Relaxed surfaces of SmZrO2N (Pmn21)

Miller indices refer to the conventional cell with roughly a = 8.1 Å, b = 5.9 Å, c = 5.7 Å. A slab's termination, or an adsorbate's site, needn't be the most stable one. Unless it was free, the lattice is the bulk crystal's, which may come from another functional.

A (010) slab (8 N, 16 O, 8 Sm and 8 Zr atoms), relaxed in r2SCAN:
40
Lattice="5.6731 0 0 0 8.0836 0 0 0 26.6896" pbc="T T F"
O 3.807 2.195 8.017
O 3.807 5.889 8.017
O 0.654 4.042 8.588
Sm 2.976 0 8.662
O 5.16 0 9.143
Zr 5.558 2.148 9.083
Sm 2.864 4.042 9.126
Zr 5.558 5.936 9.083
N 1.724 1.531 10.045
N 1.724 6.553 10.045
N 4.582 2.515 10.764
N 4.582 5.569 10.764
Sm 0.112 0 11.524
O 2.142 4.042 11.64
Zr 2.782 2.013 11.737
Zr 2.782 6.07 11.737
O 3.504 0 12.12
Sm 5.528 4.042 12.281
O 1.15 1.486 13.045
O 1.15 6.597 13.045
O 3.987 2.556 13.644
O 3.987 5.528 13.644
Sm 2.691 0 14.408
O 0.667 4.042 14.569
O 4.978 0 15.049
Zr 5.618 2.028 14.953
Zr 5.618 6.055 14.953
Sm 2.948 4.042 15.166
N 1.745 1.527 15.925
N 1.745 6.556 15.925
N 4.56 2.511 16.645
N 4.56 5.572 16.645
O 2.323 4.042 17.547
Sm 0.028 0 17.564
Zr 2.721 1.894 17.606
Zr 2.721 6.189 17.606
Sm 0.14 4.042 18.028
O 3.49 0 18.101
O 0.971 1.847 18.672
O 0.971 6.236 18.672

A (010) slab with CO added as an adsorbate (1 C, 8 N, 17 O, 8 Sm and 8 Zr atoms), relaxed in r2SCAN with the first 28 atoms held:
42
Lattice="5.6731 0 0 0 8.0836 0 0 0 26.6896" pbc="T T F"
O 3.807 2.195 6.767
O 3.807 5.889 6.767
O 0.654 4.042 7.338
Sm 2.976 0 7.412
Zr 5.558 2.148 7.833
Zr 5.558 5.936 7.833
O 5.16 0 7.893
Sm 2.864 4.042 7.876
N 1.724 1.531 8.795
N 1.724 6.553 8.795
N 4.582 2.515 9.514
N 4.582 5.569 9.514
Sm 0.112 0 10.274
O 2.142 4.042 10.39
Zr 2.782 2.013 10.487
Zr 2.782 6.07 10.487
O 3.504 0 10.87
Sm 5.528 4.042 11.031
O 1.15 1.486 11.795
O 1.15 6.597 11.795
O 3.987 2.556 12.394
O 3.987 5.528 12.394
Sm 2.691 0 13.158
O 0.667 4.042 13.319
Zr 5.618 2.028 13.703
Zr 5.618 6.055 13.703
O 4.978 0 13.799
Sm 2.948 4.042 13.916
N 1.745 1.53 14.68
N 1.742 6.557 14.68
N 4.56 2.507 15.392
N 4.554 5.579 15.39
O 2.328 4.039 16.311
Sm 0.026 8.069 16.299
Zr 2.725 1.899 16.361
Zr 2.717 6.186 16.364
Sm 0.118 4.052 16.773
O 3.494 0 16.853
O 0.982 1.809 17.442
O 0.966 6.244 17.421
C 4.897 2.804 19.059
O 4.765 2.116 19.942

A (010) slab with CO added as an adsorbate (1 C, 8 N, 17 O, 8 Sm and 8 Zr atoms), relaxed in r2SCAN with the first 28 atoms held:
42
Lattice="5.6731 0 0 0 8.0836 0 0 0 26.6896" pbc="T T F"
O 3.807 2.195 6.767
O 3.807 5.889 6.767
O 0.654 4.042 7.338
Sm 2.976 0 7.412
Zr 5.558 2.148 7.833
Zr 5.558 5.936 7.833
O 5.16 0 7.893
Sm 2.864 4.042 7.876
N 1.724 1.531 8.795
N 1.724 6.553 8.795
N 4.582 2.515 9.514
N 4.582 5.569 9.514
Sm 0.112 0 10.274
O 2.142 4.042 10.39
Zr 2.782 2.013 10.487
Zr 2.782 6.07 10.487
O 3.504 0 10.87
Sm 5.528 4.042 11.031
O 1.15 1.486 11.795
O 1.15 6.597 11.795
O 3.987 2.556 12.394
O 3.987 5.528 12.394
Sm 2.691 0 13.158
O 0.667 4.042 13.319
Zr 5.618 2.028 13.703
Zr 5.618 6.055 13.703
O 4.978 0 13.799
Sm 2.948 4.042 13.916
N 1.745 1.53 14.679
N 1.745 6.553 14.679
N 4.558 2.505 15.39
N 4.559 5.578 15.39
Sm 0.028 0 16.312
O 2.34 4.042 16.318
Zr 2.721 1.897 16.362
Zr 2.721 6.186 16.362
Sm 0.123 4.042 16.761
O 3.493 0 16.857
O 0.975 1.836 17.432
O 0.976 6.249 17.432
C 4.338 4.096 19.181
O 3.833 4.13 20.183

A (010) slab with CO added as an adsorbate (1 C, 8 N, 17 O, 8 Sm and 8 Zr atoms), relaxed in r2SCAN with the first 28 atoms held:
42
Lattice="5.6731 0 0 0 8.0836 0 0 0 26.6896" pbc="T T F"
O 3.807 2.195 6.767
O 3.807 5.889 6.767
O 0.654 4.042 7.338
Sm 2.976 0 7.412
Zr 5.558 2.148 7.833
Zr 5.558 5.936 7.833
O 5.16 0 7.893
Sm 2.864 4.042 7.876
N 1.724 1.531 8.795
N 1.724 6.553 8.795
N 4.582 2.515 9.514
N 4.582 5.569 9.514
Sm 0.112 0 10.274
O 2.142 4.042 10.39
Zr 2.782 2.013 10.487
Zr 2.782 6.07 10.487
O 3.504 0 10.87
Sm 5.528 4.042 11.031
O 1.15 1.486 11.795
O 1.15 6.597 11.795
O 3.987 2.556 12.394
O 3.987 5.528 12.394
Sm 2.691 0 13.158
O 0.667 4.042 13.319
Zr 5.618 2.028 13.703
Zr 5.618 6.055 13.703
O 4.978 0 13.799
Sm 2.948 4.042 13.916
N 1.744 1.527 14.677
N 1.745 6.557 14.677
N 4.561 2.509 15.394
N 4.561 5.575 15.394
Sm 0.029 0 16.313
O 2.326 4.042 16.301
Zr 2.721 1.896 16.357
Zr 2.721 6.187 16.357
Sm 0.128 4.042 16.773
O 3.493 0 16.855
O 0.977 1.841 17.432
O 0.978 6.243 17.432
O 4.325 4.07 19.099
C 3.757 4.092 20.076
